Relaxed structures from a DFT study of Mn substituting for Ru at the Σ5 (310)[001] symmetric tilt grain boundary in CsCl-type RuAl

They can include metastable forms and reference structures, such as a clean host or a free molecule. Learned potentials proposed many of the starting structures, and made any amorphous part.

A bicrystal and its third vector (Al78MnRu77, net moment 4.1 μB), relaxed in r2SCAN:
156
Lattice="8.9491 0 0 0 9.4332 -0.011 0 -0.0291 25.0452" pbc="T T T"
Ru 1.493 8.682 0.612
Ru 4.476 8.679 0.613
Ru 7.458 8.682 0.612
Al 0.001 4.094 0.862
Al 2.983 4.096 0.86
Al 5.968 4.096 0.86
Ru 1.492 5.922 1.696
Ru 4.476 5.922 1.69
Ru 7.459 5.922 1.696
Al 0.001 0.981 1.965
Al 2.983 0.979 1.963
Al 5.968 0.979 1.963
Ru 1.493 2.959 2.541
Ru 4.476 2.958 2.536
Ru 7.458 2.959 2.541
Al 0.001 7.753 2.63
Al 2.985 7.752 2.631
Al 5.967 7.752 2.631
Al 0.001 4.801 3.627
Al 2.986 4.802 3.624
Al 5.966 4.802 3.624
Ru 1.493 0.102 3.69
Ru 4.476 0.103 3.687
Ru 7.459 0.102 3.69
Al 0.001 2.031 4.542
Al 2.986 2.031 4.541
Al 5.965 2.031 4.541
Ru 1.492 6.713 4.481
Ru 4.476 6.714 4.481
Ru 7.459 6.713 4.481
Ru 1.494 3.87 5.495
Ru 4.476 3.871 5.494
Ru 7.458 3.87 5.495
Al 2.986 8.55 5.551
Al 5.966 8.55 5.551
Al 0.001 8.55 5.553
Ru 1.496 1.042 6.434
Ru 4.476 1.042 6.439
Ru 7.456 1.042 6.434
Al 0.001 5.799 6.366
Al 2.986 5.8 6.365
Al 5.966 5.8 6.365
Al 0.001 2.883 7.397
Al 2.989 2.886 7.4
Al 5.962 2.886 7.4
Ru 1.495 7.623 7.413
Ru 4.476 7.625 7.415
Ru 7.457 7.623 7.413
Ru 1.494 4.828 8.232
Ru 4.476 4.825 8.236
Ru 7.457 4.828 8.232
Al 0.001 0.115 8.3
Al 2.991 0.119 8.31
Al 5.96 0.119 8.31
Al 0.001 6.605 9.304
Al 2.989 6.605 9.3
Al 5.963 6.605 9.3
Ru 1.495 1.988 9.368
Ru 4.476 2.007 9.423
Ru 7.457 1.988 9.368
Al 0.001 3.955 9.992
Al 2.976 3.96 10.006
Al 5.975 3.96 10.006
Ru 1.498 8.468 10.176
Ru 4.476 8.47 10.193
Ru 7.454 8.468 10.176
Al 0.001 0.77 10.989
Al 2.98 0.794 11.029
Al 5.972 0.794 11.029
Ru 1.497 5.607 11.348
Ru 7.454 5.607 11.347
Ru 4.476 5.583 11.359
Al 0.001 7.668 11.973
Al 2.97 7.657 11.971
Al 5.982 7.657 11.971
Ru 3.153 2.909 12.2
Ru 5.798 2.91 12.2
Mn 0.001 2.839 12.327
Ru 1.506 0.536 13.089
Ru 7.446 0.534 13.089
Ru 4.476 0.719 13.148
Al 0.001 5.33 13.393
Al 2.993 5.312 13.388
Al 5.959 5.313 13.388
Ru 1.519 3.497 14.208
Ru 7.432 3.497 14.208
Ru 4.476 3.464 14.301
Al 0.001 8.38 14.498
Al 2.993 8.39 14.496
Al 5.959 8.39 14.497
Al 0.001 1.634 15.081
Al 2.956 1.612 15.119
Al 5.996 1.611 15.119
Ru 1.497 6.425 15.089
Ru 4.476 6.416 15.09
Ru 7.455 6.425 15.089
Al 0.001 4.565 16.135
Al 2.966 4.576 16.161
Al 5.986 4.576 16.161
Ru 1.488 9.282 16.214
Ru 4.476 9.289 16.217
Ru 7.463 9.282 16.214
Ru 1.489 2.653 16.999
Ru 4.476 2.654 16.998
Ru 7.462 2.653 16.999
Al 0.001 7.346 17.071
Al 2.982 7.351 17.076
Al 5.97 7.351 17.076
Ru 1.489 5.499 18.025
Ru 4.476 5.5 18.024
Ru 7.462 5.499 18.025
Al 0.001 0.826 18.075
Al 2.98 0.824 18.079
Al 5.971 0.824 18.079
Al 0.001 3.573 18.892
Al 2.982 3.573 18.891
Al 5.969 3.573 18.891
Ru 1.49 8.332 18.96
Ru 4.476 8.332 18.957
Ru 7.462 8.332 18.96
Ru 1.491 1.747 19.941
Ru 4.476 1.75 19.939
Ru 7.461 1.747 19.941
Al 0.001 6.484 19.926
Al 2.984 6.484 19.923
Al 5.968 6.484 19.923
Ru 1.493 4.547 20.768
Ru 4.476 4.544 20.767
Ru 7.458 4.547 20.768
Al 0.001 9.25 20.833
Al 2.983 9.252 20.829
Al 5.968 9.252 20.829
Al 0.001 2.765 21.829
Al 2.983 2.764 21.829
Al 5.969 2.764 21.829
Ru 1.494 7.383 21.89
Ru 4.476 7.385 21.885
Ru 7.457 7.383 21.89
Al 0.001 5.42 22.542
Al 2.985 5.42 22.542
Al 5.966 5.42 22.542
Ru 1.493 0.891 22.711
Ru 4.476 0.891 22.71
Ru 7.458 0.891 22.711
Al 0.001 8.57 23.541
Al 2.986 8.571 23.539
Al 5.966 8.571 23.539
Ru 1.492 3.754 23.879
Ru 4.476 3.752 23.879
Ru 7.459 3.754 23.879
Al 0.001 1.72 24.487
Al 2.984 1.721 24.486
Al 5.967 1.721 24.486
Ru 0.001 6.477 24.741
Ru 2.977 6.478 24.738
Ru 5.975 6.478 24.739

A bicrystal and its third vector (Al26MnRu25, net moment 4.2 μB), relaxed in r2SCAN:
52
Lattice="2.983 0 0 0 9.4332 -0.0026 0.0001 -0.007 25.0695" pbc="T T T"
Ru 1.493 8.68 0.608
Al 0.001 4.092 0.856
Ru 1.493 5.918 1.688
Al 0.001 0.975 1.961
Ru 1.493 2.956 2.535
Al 0.001 7.747 2.627
Al 0.001 4.802 3.62
Ru 1.493 0.097 3.687
Al 0.001 2.026 4.534
Ru 1.493 6.712 4.481
Ru 1.493 3.865 5.487
Al 0.001 8.548 5.549
Ru 1.493 1.042 6.429
Al 0.001 5.79 6.361
Al 0.001 2.891 7.394
Ru 1.493 7.615 7.409
Ru 1.492 4.83 8.233
Al 0.001 0.113 8.297
Al 0.001 6.601 9.315
Ru 1.493 2 9.368
Al 0.001 3.955 10.011
Ru 1.492 8.475 10.166
Al 0.001 0.799 10.995
Ru 1.492 5.597 11.361
Al 0.001 7.695 11.97
Mn 0.001 2.876 12.382
Ru 1.493 0.5 13.068
Al 0.001 5.412 13.419
Ru 1.493 3.591 14.275
Al 0.001 8.404 14.51
Al 0.001 1.654 15.056
Ru 1.493 6.469 15.159
Al 0.001 4.609 16.188
Ru 1.493 9.34 16.222
Ru 1.493 2.678 17.002
Al 0.001 7.409 17.11
Al 0.001 0.86 18.091
Ru 1.493 5.541 18.053
Al 0.001 3.608 18.899
Ru 1.493 8.377 18.986
Al 0.001 6.526 19.945
Ru 1.493 1.789 19.954
Ru 1.493 4.583 20.785
Al 0.001 9.299 20.854
Al 0.001 2.801 21.848
Ru 1.493 7.424 21.904
Al 0.001 5.459 22.56
Ru 1.493 0.93 22.732
Al 0.001 8.61 23.559
Ru 1.493 3.793 23.901
Al 0.001 1.76 24.507
Ru 0.001 6.517 24.758
